Relaxed structures: Immm LiC(112) on Fm-3m RaF2(111)

3 cells of LiC(112) on 4 of RaF2(111), with [1-31] along [1-21]; the film is strained by +1.1% and −1.8% in the plane and +1.0% along its normal. The learned potential PET-MAD placed the film on the substrate, for up to three pairs of terminations. DFT then relaxed up to 6 Å on each side of the interface, with the rest of the substrate held and the rest of the film rigid, and the same atoms of each slab alone.

The interface (60 C, 40 F, 60 Li and 20 Ra atoms), relaxed in r2SCAN+rVV10:
180
Lattice="0 7.7833 0 -8.9874 0 0 0 0 50.4" pbc="T T F"
F -6.752 1.289 7.051
F -2.258 1.289 7.051
F -4.505 5.181 7.051
F -0.011 5.181 7.051
Ra -4.508 2.587 7.806
Ra -0.015 2.587 7.806
Ra -6.755 6.478 7.806
Ra -2.262 6.478 7.806
F -6.75 3.886 8.825
F -2.256 3.886 8.825
F -4.503 7.777 8.825
F -0.009 7.777 8.825
F -8.986 2.597 10.58
F -4.492 2.597 10.58
F -6.739 6.489 10.58
F -2.245 6.489 10.58
Ra -4.494 0 11.59
Ra 0 0 11.59
Ra -6.741 3.892 11.59
Ra -2.247 3.892 11.59
F -6.741 1.297 12.508
F -2.247 1.297 12.508
F -4.494 5.189 12.508
F 0 5.189 12.508
F -4.494 0 14.342
F 0 0 14.342
F -6.741 3.892 14.342
F -2.247 3.892 14.342
Ra -6.741 1.297 15.259
Ra -2.247 1.297 15.259
Ra -4.494 5.189 15.259
Ra 0 5.189 15.259
F -4.494 2.594 16.177
F 0 2.594 16.177
F -6.741 6.486 16.177
F -2.247 6.486 16.177
F -6.741 1.297 18.011
F -2.247 1.297 18.011
F -4.494 5.189 18.011
F 0 5.189 18.011
Ra -8.943 2.615 18.928
Ra -4.501 2.581 18.926
Ra -2.258 6.446 18.933
Ra -6.756 6.519 18.943
F -6.705 3.93 19.738
F -0.11 0.016 19.773
F -4.476 7.776 19.815
F -2.249 3.826 19.934
F -7.082 1.373 21.254
F -0.013 4.873 21.625
F -4.392 2.738 21.717
F -6.497 6.223 21.722
F -2.365 6.754 21.742
Ra -6.824 3.686 22.448
Ra -8.81 7.506 22.416
Ra -4.673 0.139 22.504
Ra -2.323 4.155 22.681
F -0.477 2.555 23.913
F -4.005 5.684 24.077
F -6.806 0.456 24.176
C -3.777 2.294 25.011
C -0.874 5.92 25.086
Li -1.336 1.513 25.322
Li -0.008 3.938 25.267
Li -4.55 4.376 25.337
C -6.854 4.847 25.296
C -3.767 1.113 25.437
Li -3.103 6.762 25.371
Li -7.367 6.898 25.405
C -0.847 7.144 25.357
Li -6.075 1.605 25.48
C -6.767 3.648 25.64
C -0.853 3.062 27.062
C -3.839 5.697 27.124
C -6.827 0.489 27.181
Li -1.551 5.116 27.18
Li -7.553 2.511 27.341
Li -3.142 2.517 27.311
Li -4.544 7.728 27.263
Li -6.139 5.11 27.436
Li -0.12 7.737 27.407
C -0.874 1.95 27.629
C -3.868 4.544 27.602
C -6.868 7.124 27.667
C -3.904 1.306 29.002
C -0.916 6.487 28.995
C -6.911 3.903 29.068
Li -4.642 3.335 29.247
Li -1.663 0.742 29.257
Li -7.661 5.922 29.282
Li -6.19 0.756 29.388
Li -0.224 3.349 29.364
Li -3.201 5.944 29.357
C -3.943 0.199 29.58
C -6.947 2.774 29.602
C -0.959 5.375 29.565
C -0.977 2.14 31.008
C -3.973 4.735 31.008
C -6.969 7.329 31.008
Li -7.747 1.576 31.235
Li -1.755 4.17 31.235
Li -4.751 6.765 31.235
Li -3.313 1.587 31.324
Li -6.309 4.182 31.324
Li -0.317 6.776 31.324
C -1.097 1.021 31.553
C -4.093 3.616 31.553
C -7.089 6.21 31.553
C -4.059 0.401 32.981
C -7.055 2.996 32.981
C -1.063 5.59 32.981
Li -4.837 2.431 33.208
Li -7.833 5.026 33.208
Li -1.841 7.62 33.208
Li -0.403 2.443 33.298
Li -3.399 5.037 33.298
Li -6.395 7.632 33.298
C -7.175 1.877 33.526
C -1.183 4.471 33.526
C -4.179 7.066 33.526
C -1.149 1.257 34.955
C -4.145 3.851 34.955
C -7.141 6.446 34.955
Li -7.919 0.692 35.181
Li -1.927 3.287 35.181
Li -4.923 5.881 35.181
Li -3.485 0.704 35.271
Li -6.481 3.298 35.271
Li -0.489 5.893 35.271
C -1.269 0.138 35.5
C -4.265 2.732 35.5
C -7.261 5.326 35.5
C -7.227 2.112 36.928
C -1.235 4.707 36.928
C -4.231 7.301 36.928
Li -5.009 1.548 37.155
Li -0.575 1.559 37.244
Li -8.005 4.142 37.155
Li -3.571 4.153 37.244
Li -6.567 6.748 37.244
Li -2.013 6.736 37.155
C -7.347 0.993 37.473
C -1.355 3.587 37.473
C -4.351 6.182 37.473
C -1.376 0.346 38.907
C -4.371 2.941 38.907
C -7.367 5.535 38.907
Li -2.131 2.376 39.119
Li -5.127 4.971 39.119
Li -8.123 7.565 39.119
Li -6.669 2.357 39.215
Li -0.677 4.951 39.215
Li -3.673 7.546 39.215
C -4.416 1.808 39.428
C -7.412 4.402 39.428
C -1.42 6.997 39.428
C -7.459 1.122 40.845
C -1.467 3.716 40.845
C -4.463 6.311 40.845
Li -5.208 0.59 41.094
Li -8.204 3.185 41.094
Li -2.212 5.779 41.094
Li -0.783 0.615 41.21
Li -3.779 3.209 41.21
Li -6.775 5.804 41.21
C -7.547 0.066 41.501
C -1.555 2.66 41.501
C -4.551 5.255 41.501
C -4.591 2.037 42.865
C -7.587 4.632 42.865
C -1.595 7.226 42.865
Li -2.486 1.348 42.964
Li -5.482 3.943 42.964
Li -8.478 6.537 42.964
Li -6.775 1.534 43.113
Li -0.783 4.128 43.113
Li -3.779 6.723 43.113
C -4.609 0.851 43.252
C -7.605 3.446 43.252
C -1.613 6.04 43.252

The strained slab of Immm LiC(112) alone (60 C and 60 Li atoms), relaxed in r2SCAN+rVV10:
120
Lattice="0 7.7833 0 -8.9874 0 0 0 0 32" pbc="T T F"
C -4.152 2.314 6.998
C -7.148 4.908 6.998
C -1.157 7.503 6.997
Li -1.943 1.636 7.12
Li -4.939 4.23 7.12
Li -7.935 6.825 7.119
Li -6.256 1.812 7.288
Li -0.265 4.407 7.289
Li -3.261 7.001 7.288
C -4.128 1.125 7.383
C -7.124 3.72 7.383
C -1.132 6.314 7.383
C -7.165 0.499 8.741
C -1.173 3.094 8.742
C -4.169 5.688 8.742
Li -7.934 2.542 9.03
Li -1.943 5.137 9.03
Li -4.938 7.732 9.03
Li -3.517 2.571 9.152
Li -6.513 5.166 9.152
Li -0.522 7.76 9.151
C -1.26 2.03 9.391
C -4.256 4.625 9.391
C -7.252 7.219 9.391
C -4.308 1.363 10.806
C -7.304 3.957 10.806
C -1.312 6.552 10.806
Li -2.047 0.804 11.018
Li -5.043 3.399 11.018
Li -8.039 5.994 11.018
Li -6.589 0.798 11.123
Li -0.598 3.392 11.123
Li -3.594 5.987 11.123
C -4.344 0.226 11.323
C -7.34 2.82 11.323
C -1.348 5.415 11.323
C -1.374 2.18 12.764
C -4.37 4.775 12.764
C -7.366 7.369 12.764
Li -8.144 1.616 12.99
Li -2.152 4.21 12.99
Li -5.148 6.805 12.99
Li -3.71 1.627 13.08
Li -6.706 4.222 13.08
Li -0.714 6.816 13.08
C -1.494 1.061 13.309
C -4.49 3.656 13.309
C -7.486 6.25 13.309
C -4.456 0.441 14.737
C -7.452 3.036 14.737
C -1.46 5.63 14.737
Li -5.234 2.471 14.964
Li -8.23 5.066 14.964
Li -2.238 7.66 14.964
Li -0.8 2.483 15.053
Li -3.796 5.077 15.053
Li -6.792 7.672 15.053
C -7.572 1.917 15.282
C -1.58 4.511 15.282
C -4.576 7.106 15.282
C -1.546 1.297 16.71
C -4.542 3.891 16.71
C -7.538 6.486 16.71
Li -8.316 0.732 16.937
Li -2.324 3.327 16.937
Li -5.32 5.921 16.937
Li -3.882 0.744 17.026
Li -6.878 3.338 17.026
Li -0.886 5.933 17.026
C -1.666 0.177 17.255
C -4.662 2.772 17.255
C -7.658 5.366 17.255
C -7.624 2.152 18.684
C -1.632 4.747 18.684
C -4.628 7.341 18.684
Li -5.406 1.587 18.91
Li -8.402 4.182 18.91
Li -2.41 6.776 18.91
Li -0.972 1.599 19
Li -3.968 4.193 19
Li -6.964 6.788 19
C -7.744 1.033 19.229
C -1.752 3.627 19.229
C -4.748 6.222 19.229
C -1.772 0.386 20.662
C -4.768 2.981 20.662
C -7.764 5.575 20.662
Li -2.528 2.416 20.874
Li -5.524 5.011 20.874
Li -8.52 7.605 20.874
Li -7.066 2.397 20.971
Li -1.074 4.991 20.971
Li -4.07 7.586 20.971
C -4.813 1.848 21.183
C -7.809 4.442 21.183
C -1.817 7.037 21.183
C -7.856 1.162 22.601
C -1.864 3.756 22.601
C -4.86 6.351 22.601
Li -5.605 0.63 22.85
Li -8.601 3.225 22.85
Li -2.609 5.819 22.85
Li -1.18 0.655 22.965
Li -4.176 3.249 22.965
Li -7.172 5.844 22.965
C -7.944 0.106 23.257
C -1.952 2.7 23.257
C -4.948 5.295 23.257
C -4.988 2.077 24.621
C -7.984 4.672 24.621
C -1.992 7.266 24.621
Li -2.883 1.388 24.72
Li -5.879 3.983 24.72
Li -8.875 6.577 24.72
Li -7.172 1.574 24.868
Li -1.18 4.168 24.868
Li -4.176 6.763 24.868
C -5.006 0.891 25.007
C -8.002 3.486 25.007
C -2.01 6.08 25.007
